Relaxed crystal structures

YMgCu4 (F-43m), relaxed in PBE:
{"group": "F-43m", "cell": {"a": 7.239}, "sites": [["Mg", "4a", 0, 0, 0], ["Y", "4c", 0.25, 0.25, 0.25], ["Cu", "16e", 0.6262, 0.6262, 0.6262]]}

MgCu2Al (Fm-3m), relaxed in PBE:
{"group": "Fm-3m", "cell": {"a": 6.112}, "sites": [["Mg", "4a", 0, 0, 0], ["Al", "4b", 0.5, 0.5, 0.5], ["Cu", "8c", 0.25, 0.25, 0.25]]}

MgCu5Al2 (P4/mmm), relaxed in PBE:
{"group": "P4/mmm", "cell": {"a": 4.218, "c": 6.029}, "sites": [["Mg", "1a", 0, 0, 0], ["Cu", "1d", 0.5, 0.5, 0.5], ["Al", "1c", 0.5, 0.5, 0], ["Al", "1b", 0, 0, 0.5], ["Cu", "4i", 0, 0.5, 0.2626]]}

Mg2NiCu (Fm-3m), relaxed in PBE:
{"group": "Fm-3m", "cell": {"a": 6.203}, "sites": [["Cu", "4a", 0, 0, 0], ["Ni", "4b", 0.5, 0.5, 0.5], ["Mg", "8c", 0.25, 0.25, 0.25]]}

MgZrCu2 (Fm-3m), relaxed in PBE:
{"group": "Fm-3m", "cell": {"a": 6.394}, "sites": [["Mg", "4a", 0, 0, 0], ["Zr", "4b", 0.5, 0.5, 0.5], ["Cu", "8c", 0.25, 0.25, 0.25]]}

MgZr3Cu4 (Im-3m), relaxed in PBE:
{"group": "Im-3m", "cell": {"a": 6.501}, "sites": [["Mg", "2a", 0, 0, 0], ["Zr", "6b", 0, 0.5, 0.5], ["Cu", "8c", 0.25, 0.25, 0.25]]}

MgZr3Cu4 (R-3m), relaxed in PBE:
{"group": "R-3m", "cell": {"a": 4.567, "c": 22.654}, "sites": [["Mg", "3a", 0, 0, 0], ["Zr", "3b", 0, 0, 0.5], ["Zr", "6c", 0, 0, 0.2535], ["Cu", "6c", 0, 0, 0.1246], ["Cu", "6c", 0, 0, 0.3763]]}

MgZr2Cu3 (P-3m1), relaxed in PBE:
{"group": "P-3m1", "cell": {"a": 4.557, "c": 5.637}, "sites": [["Mg", "1a", 0, 0, 0], ["Cu", "1b", 0, 0, 0.5], ["Cu", "2d", "1/3", "2/3", 0.1844], ["Zr", "2d", "1/3", "2/3", 0.6867]]}
